Relaxed structures from a DFT study of these cases:
- an inhibitor layer of acetylacetone (enol) (bound by Hacac + OH* → C5H7O2* + H2O) on a disordered RuO2 layer on Ru(0001), with 3.8 OH per nm² (a model of ruthenium's native oxide)
- a full inhibitor layer of acetylacetone (enol) (bound by Hacac + OH* → C5H7O2* + H2O) on a disordered RuO2 layer on Ru(0001), with 3.8 OH per nm² (a model of ruthenium's native oxide)

They can include metastable forms and reference structures, such as a clean host or a free molecule. Learned potentials proposed many of the starting structures, and made any amorphous part.

A slab (C5H12O36Ru91, net moment 4.6 μB), relaxed in r2SCAN+rVV10 with the first 25 atoms held:
144
Lattice="13.485 0 0 -6.7425 11.6784 0 0 0 27.5" pbc="T T F"
Ru 1.348 0.779 6
Ru 4.045 0.779 6
Ru 6.742 0.779 6
Ru 9.439 0.779 6
Ru 12.136 0.779 6
Ru 0 3.114 6
Ru 2.697 3.114 6
Ru 5.394 3.114 6
Ru 8.091 3.114 6
Ru 10.788 3.114 6
Ru -1.349 5.45 6
Ru 1.348 5.45 6
Ru 4.045 5.45 6
Ru 6.742 5.45 6
Ru 9.439 5.45 6
Ru -2.697 7.786 6
Ru 0 7.786 6
Ru 2.697 7.786 6
Ru 5.394 7.786 6
Ru 8.091 7.786 6
Ru -4.046 10.121 6
Ru -1.349 10.121 6
Ru 1.348 10.121 6
Ru 4.045 10.121 6
Ru 6.742 10.121 6
Ru 5.388 1.558 8.025
Ru 1.334 3.9 8.022
Ru 4.039 3.905 8.036
Ru 9.435 3.883 8.017
Ru -2.682 6.223 8.023
Ru -0.02 6.245 8.037
Ru -4.045 8.545 8.039
Ru -1.345 8.569 8.048
Ru 1.354 8.566 8.035
Ru 6.746 8.559 8.028
Ru -5.374 10.918 8.041
Ru -2.702 10.887 8.039
Ru -0.001 1.54 8.075
Ru 8.099 1.545 8.061
Ru 10.79 1.538 8.078
Ru 2.672 1.564 8.065
Ru -1.357 3.899 8.058
Ru 6.743 3.885 8.055
Ru 2.731 6.237 8.053
Ru 5.413 6.21 8.075
Ru 8.076 6.235 8.057
Ru 4.073 8.59 8.067
Ru -0.002 10.892 8.059
Ru 2.718 10.888 8.105
Ru 5.397 10.918 8.069
Ru 9.442 5.42 10.045
Ru 1.346 5.523 10.026
Ru 6.684 0.754 10.108
Ru 4.037 0.87 10.096
Ru 5.381 3.086 10.097
Ru 8.1 3.06 10.094
Ru 10.744 3.091 10.058
Ru -0.03 3.188 10.078
Ru 2.615 3.172 10.111
Ru 6.777 5.355 10.147
Ru -2.689 7.735 10.081
Ru 5.425 7.692 10.148
Ru -0.015 7.799 10.114
Ru 2.779 7.797 10.1
Ru 8.175 7.768 10.131
Ru 1.251 10.028 10.144
Ru -3.996 10.059 10.104
Ru 6.827 10.277 10.075
Ru 1.324 0.84 10.191
Ru 12.175 0.833 10.244
Ru 9.429 0.85 10.196
Ru -1.3 5.453 10.19
Ru 4.106 5.452 10.158
Ru -1.301 10.125 10.157
Ru 4.258 10.047 10.282
O 2.609 10.767 11.381
O -0.617 4.288 11.763
O -2.729 9.86 11.818
O 8.843 2.214 11.914
O 6.554 0.583 12.032
O 3.991 1.304 11.973
O 9.539 5.078 11.967
O 1.209 6.079 11.994
O 5.699 7.364 12.043
O 2.273 3.471 12.077
O 8.464 7.623 12.13
O 3.004 7.97 12.07
O 1.299 0.987 12.226
Ru 6.829 8.897 12.235
O 5.077 9.933 12.222
O 11.953 1.139 12.253
Ru 4.138 3.259 12.341
O 6.892 4.77 12.301
Ru -3.913 11.499 12.337
O 4.177 5.277 12.4
Ru 6.499 11.341 12.369
Ru 6.809 2.486 12.455
Ru -2.978 8.006 12.625
Ru -0.258 7.469 12.676
Ru 1.69 9.367 12.66
Ru -2.134 5.467 12.756
Ru -0.815 10.436 12.776
O -5.41 10.259 12.897
Ru 0.891 4.526 13.133
Ru 2.693 6.449 13.243
Ru 8.271 5.835 13.266
O 10.999 3.668 13.451
Ru 5.809 5.972 13.493
O 5.308 2.73 13.598
O -1.416 8.689 13.578
Ru 9.26 2.791 13.734
O 0.221 2.977 13.832
O -0.503 5.814 13.804
O -3.384 6.533 13.835
O 1.319 7.823 13.813
O 0.759 10.56 13.778
O -2.459 11.252 13.861
Ru 12.085 2.111 14.017
H 4.539 0.474 14.119
H 7.727 0.775 14.082
O 7.599 1.74 14.199
O 7.157 7.034 14.329
O 8.456 4.286 14.432
O 4.302 6.975 14.435
O 12.871 0.305 14.529
O 2.299 4.886 14.578
O 10.312 1.648 14.675
O 5.685 4.814 15.003
H 6.431 4.195 15.051
H 4.236 6.537 15.297
H 5.811 9.488 15.262
H 1.845 5.204 15.37
H 7.508 9.903 15.429
C 6.167 11.526 15.739
O -1.289 2.8 15.935
C 6.517 10.082 15.853
C 12.654 0.628 16.858
C -1.12 2.008 16.912
H 6.498 9.737 16.884
H 12.728 0.123 17.811
C -1.269 2.658 18.255
H -0.75 3.616 18.256
H 11.156 2.868 18.418
H -0.902 2.03 19.063

A slab (H6O35Ru91, net moment 3.8 μB), relaxed in r2SCAN+rVV10 with the first 25 atoms held:
132
Lattice="13.485 0 0 -6.7425 11.6784 0 0 0 27.5" pbc="T T F"
Ru 1.348 0.779 6
Ru 4.045 0.779 6
Ru 6.742 0.779 6
Ru 9.439 0.779 6
Ru 12.136 0.779 6
Ru 0 3.114 6
Ru 2.697 3.114 6
Ru 5.394 3.114 6
Ru 8.091 3.114 6
Ru 10.788 3.114 6
Ru -1.349 5.45 6
Ru 1.348 5.45 6
Ru 4.045 5.45 6
Ru 6.742 5.45 6
Ru 9.439 5.45 6
Ru -2.697 7.786 6
Ru 0 7.786 6
Ru 2.697 7.786 6
Ru 5.394 7.786 6
Ru 8.091 7.786 6
Ru -4.046 10.121 6
Ru -1.349 10.121 6
Ru 1.348 10.121 6
Ru 4.045 10.121 6
Ru 6.742 10.121 6
Ru 5.387 1.56 8.03
Ru 1.338 3.899 8.026
Ru 4.035 3.902 8.041
Ru 9.433 3.879 8.014
Ru -2.68 6.225 8.022
Ru -0.018 6.244 8.034
Ru -4.043 8.545 8.04
Ru -1.345 8.57 8.05
Ru 1.354 8.567 8.036
Ru 6.744 8.559 8.016
Ru -5.374 10.916 8.038
Ru -2.701 10.889 8.039
Ru 0.005 1.538 8.068
Ru 8.098 1.547 8.067
Ru 10.783 1.544 8.072
Ru 2.668 1.565 8.072
Ru -1.359 3.895 8.057
Ru 6.745 3.881 8.062
Ru 2.73 6.236 8.053
Ru 5.411 6.208 8.074
Ru 8.074 6.237 8.054
Ru 4.073 8.59 8.067
Ru -0.001 10.894 8.06
Ru 2.714 10.888 8.103
Ru 5.393 10.913 8.069
Ru 9.439 5.419 10.035
Ru 1.345 5.527 10.029
Ru 6.684 0.755 10.114
Ru 4.034 0.871 10.102
Ru 5.383 3.088 10.107
Ru 8.096 3.058 10.114
Ru 10.742 3.092 10.057
Ru -0.031 3.188 10.075
Ru 2.604 3.17 10.135
Ru 6.775 5.359 10.147
Ru -2.687 7.738 10.086
Ru 5.43 7.696 10.144
Ru -0.015 7.797 10.114
Ru 2.777 7.793 10.101
Ru 8.168 7.78 10.126
Ru 1.251 10.029 10.147
Ru -3.993 10.065 10.104
Ru 6.825 10.253 10.063
Ru 1.31 0.83 10.216
Ru 12.167 0.811 10.183
Ru 9.433 0.85 10.201
Ru -1.302 5.44 10.168
Ru 4.103 5.454 10.159
Ru -1.3 10.126 10.158
Ru 4.257 10.05 10.284
O 2.611 10.768 11.385
O -0.589 4.276 11.768
O -2.716 9.888 11.818
O 6.574 0.574 12.038
O 3.989 1.31 11.978
O 8.876 2.187 11.95
O 9.506 5.118 11.952
O 1.194 6.091 11.997
O 5.7 7.387 12.044
O 2.243 3.47 12.104
O 8.462 7.66 12.121
O 2.992 7.96 12.073
O 11.892 1.107 12.204
Ru 6.824 8.924 12.242
O 5.081 9.955 12.234
O 1.294 1.013 12.251
Ru 4.114 3.27 12.345
O 6.885 4.799 12.285
Ru -3.915 11.506 12.346
O 4.159 5.288 12.4
Ru 6.522 11.358 12.38
Ru 6.852 2.473 12.459
Ru -2.988 8.042 12.628
Ru -2.15 5.51 12.709
Ru -0.27 7.494 12.676
Ru 1.694 9.372 12.666
Ru -0.802 10.445 12.787
O -5.4 10.26 12.909
Ru 0.862 4.553 13.151
O 10.996 3.681 13.308
Ru 8.252 5.871 13.252
Ru 2.67 6.45 13.252
Ru 5.792 5.986 13.485
O 5.333 2.747 13.56
O -1.426 8.706 13.59
Ru 12.063 2.096 13.815
Ru 9.312 2.791 13.773
O -0.539 5.834 13.786
O -3.389 6.546 13.816
O 1.305 7.831 13.82
O 0.77 10.563 13.794
O -2.449 11.256 13.86
O 0.116 3.022 14.031
H 7.74 0.776 14.124
H 4.536 0.47 14.152
O 7.645 1.746 14.231
O 8.433 4.295 14.34
O 7.137 7.056 14.314
O 12.902 0.298 14.385
O 4.282 6.987 14.423
O 2.275 4.911 14.597
H 5.494 11.431 14.822
O 10.541 1.921 14.884
H 6.389 4.176 15.022
O 5.669 4.826 14.988
H 4.227 6.594 15.307
H 1.849 5.228 15.405
